Relaxed structures from a DFT study of acetone adsorbed on bare monoclinic HfO2(-111)

They can include metastable forms and reference structures, such as a clean host or a free molecule. Learned potentials proposed many of the starting structures, and made any amorphous part.

A slab (C3H6Hf36O73), relaxed in r2SCAN+rVV10 with the first 36 atoms held:
118
Lattice="11.8704 0 0 -4.9449 11.0328 0 0 0 30" pbc="T T F"
O 7.925 3.174 5
O 2.319 6.852 5
O -3.286 10.529 5
O 10.59 0.415 5.448
O 4.985 4.093 5.448
O -0.62 7.771 5.448
O 4.385 0.5 5.553
O -1.22 4.177 5.553
O 5.045 7.855 5.553
O 8.164 0.628 5.949
Hf 9.442 2.306 5.904
O 2.559 4.306 5.949
Hf 3.837 5.984 5.904
O -3.046 7.983 5.949
Hf -1.768 9.662 5.904
O 1.771 1.988 6.135
O 8.036 5.665 6.135
O 2.431 9.343 6.135
Hf 3.791 2.556 6.16
Hf -1.815 6.234 6.16
Hf 4.451 9.911 6.16
Hf 6.25 0.095 6.445
Hf 0.579 0.316 6.425
Hf 0.645 3.773 6.445
Hf 6.844 3.994 6.425
Hf 6.91 7.45 6.445
Hf 1.239 7.671 6.425
O 5.826 2.099 6.943
O 0.221 5.776 6.943
O 6.486 9.454 6.943
O -0.571 2.208 7.154
O 5.695 5.886 7.154
O 0.089 9.564 7.154
O 8.513 3.061 7.492
O 2.908 6.738 7.492
O -2.697 10.416 7.492
O 3.726 2.908 8.142
O -1.87 6.568 8.127
O 4.407 10.264 8.124
O 6.636 0.178 8.494
O 1.048 3.857 8.509
O 7.293 7.532 8.491
O 0.245 0.284 8.742
O 6.489 3.946 8.732
O 0.883 7.609 8.743
Hf 5.469 2.034 9.044
Hf -0.109 5.69 9.035
Hf 6.147 9.381 9.025
O 4.212 0.421 9.171
O -1.395 4.109 9.168
O 4.87 7.796 9.185
Hf -0.275 2.259 9.276
Hf 5.972 5.922 9.275
Hf 0.374 9.593 9.266
Hf 8.538 3.546 9.493
Hf 2.93 7.208 9.499
Hf -2.663 10.902 9.499
O 9.659 1.676 9.591
O 4.037 5.354 9.572
O -1.568 9.017 9.572
Hf 8.372 0.086 9.718
Hf -2.843 7.43 9.723
Hf 2.807 3.757 9.815
O 2.433 9.194 10.026
O 1.776 1.86 10.117
O 8.002 5.519 10.056
O 7.23 1.922 10.262
O 1.607 5.585 10.311
O -4.002 9.267 10.264
O -1.131 6.528 10.636
O 5.181 10.239 10.637
O 4.505 2.837 10.657
O -0.223 2.81 11.275
O 5.957 6.42 11.287
O 0.419 10.094 11.268
O 8.859 3.564 11.597
O 3.236 7.245 11.615
O -2.365 10.86 11.574
O 8.041 0.016 11.805
O -3.205 7.372 11.823
O 2.581 3.799 12.003
Hf 7.634 2.002 12.306
Hf 7.617 5.464 12.331
Hf 2.084 9.153 12.317
Hf -3.6 9.375 12.305
Hf 1.42 1.806 12.356
Hf 1.912 5.769 12.387
O 0.803 7.517 12.498
O 0.235 0.161 12.573
O 6.507 3.751 12.559
Hf -1.208 6.91 12.596
Hf 5.13 10.645 12.591
Hf 4.542 3.011 12.76
O 5.765 1.37 12.9
Hf -1.209 3.501 12.852
O 0.037 5.199 12.871
Hf 5.073 7.302 12.873
O 6.37 8.907 12.893
Hf -0.542 10.732 12.881
O 9.493 1.618 13.211
O -1.757 8.941 13.241
O 3.251 1.485 13.312
O -2.394 5.368 13.316
O 3.938 9.128 13.302
O 6.533 6.3 13.747
O 0.318 2.624 13.764
O 3.488 6.072 13.798
O 0.994 9.872 13.775
O 4.285 4.027 14.426
H 1.661 4.243 14.618
C 3.637 5.132 14.92
C 2.234 4.77 15.39
H 1.693 5.66 15.719
H 5.443 6.013 15.682
C 4.432 5.803 16.025
H 2.3 4.074 16.227
H 3.938 6.724 16.34
H 4.486 5.129 16.88

A slab (C3H6Hf36O73), relaxed in r2SCAN+rVV10 with the first 36 atoms held:
118
Lattice="11.8704 0 0 -4.9449 11.0328 0 0 0 30" pbc="T T F"
O 7.925 3.174 5
O 2.319 6.852 5
O -3.286 10.529 5
O 10.59 0.415 5.448
O 4.985 4.093 5.448
O -0.62 7.771 5.448
O 4.385 0.5 5.553
O -1.22 4.177 5.553
O 5.045 7.855 5.553
O 8.164 0.628 5.949
Hf 9.442 2.306 5.904
O 2.559 4.306 5.949
Hf 3.837 5.984 5.904
O -3.046 7.983 5.949
Hf -1.768 9.662 5.904
O 1.771 1.988 6.135
O 8.036 5.665 6.135
O 2.431 9.343 6.135
Hf 3.791 2.556 6.16
Hf -1.815 6.234 6.16
Hf 4.451 9.911 6.16
Hf 6.25 0.095 6.445
Hf 0.579 0.316 6.425
Hf 0.645 3.773 6.445
Hf 6.844 3.994 6.425
Hf 6.91 7.45 6.445
Hf 1.239 7.671 6.425
O 5.826 2.099 6.943
O 0.221 5.776 6.943
O 6.486 9.454 6.943
O -0.571 2.208 7.154
O 5.695 5.886 7.154
O 0.089 9.564 7.154
O 8.513 3.061 7.492
O 2.908 6.738 7.492
O -2.697 10.416 7.492
O 3.74 2.899 8.129
O -1.869 6.585 8.133
O 4.401 10.261 8.122
O 6.633 0.185 8.494
O 1.034 3.861 8.495
O 7.304 7.536 8.498
O 0.225 0.263 8.736
O 6.495 3.946 8.732
O 0.885 7.621 8.732
Hf 5.485 2.023 9.031
Hf -0.124 5.707 9.028
Hf 6.16 9.375 9.035
O 4.208 0.432 9.195
O -1.396 4.109 9.165
O 4.876 7.781 9.17
Hf -0.287 2.244 9.27
Hf 5.982 5.922 9.273
Hf 0.372 9.601 9.276
Hf 8.542 3.548 9.498
Hf 2.938 7.224 9.495
Hf -2.679 10.879 9.508
O 9.655 1.671 9.608
O 4.043 5.351 9.583
O -1.56 9.028 9.59
Hf 8.369 0.077 9.725
Hf 2.769 3.765 9.732
Hf -2.846 7.448 9.762
O 1.768 1.836 10.04
O 2.418 9.198 10.037
O 8.031 5.521 10.055
O 7.223 1.929 10.273
O 1.618 5.603 10.274
O -3.985 9.277 10.291
O 4.519 2.884 10.64
O -1.097 6.548 10.645
O 5.123 10.181 10.615
O -0.215 2.828 11.257
O 6.018 6.429 11.277
O 0.428 10.12 11.279
O 8.847 3.577 11.618
O 3.244 7.256 11.609
O -2.366 10.938 11.647
O 8.041 0.02 11.824
O 2.441 3.691 11.822
O -3.187 7.385 11.856
O 0.149 0.173 12.343
Hf 1.433 1.789 12.286
Hf 7.617 2.019 12.321
Hf 7.69 5.485 12.349
Hf 2.022 5.691 12.321
Hf 2.083 9.15 12.34
Hf -3.576 9.394 12.416
Hf 4.477 3.238 12.604
O 6.496 3.811 12.619
Hf -1.117 6.908 12.606
O 0.904 7.473 12.597
Hf 5.12 10.596 12.563
O 5.712 1.494 12.858
Hf -1.17 3.492 12.852
O 0.133 5.152 12.905
Hf 5.086 7.175 12.86
O 6.364 8.871 12.864
Hf -0.514 10.83 12.876
O -1.604 8.898 13.127
O 9.481 1.617 13.231
O 3.88 5.294 13.226
O 3.278 1.719 13.322
O -2.321 5.361 13.324
O 3.934 9.044 13.325
O 0.319 2.528 13.768
O 6.601 6.302 13.777
O 1.013 9.964 13.779
O -3.31 10.411 14.47
H 10.977 0.691 14.981
H 6.126 9.917 15.096
C -3.93 11.018 15.35
C 6.471 10.863 15.516
H 1.418 1.951 15.817
H 2.799 0.872 16.115
C 1.721 0.969 16.207
H 6.16 10.954 16.556
H 1.397 0.903 17.245
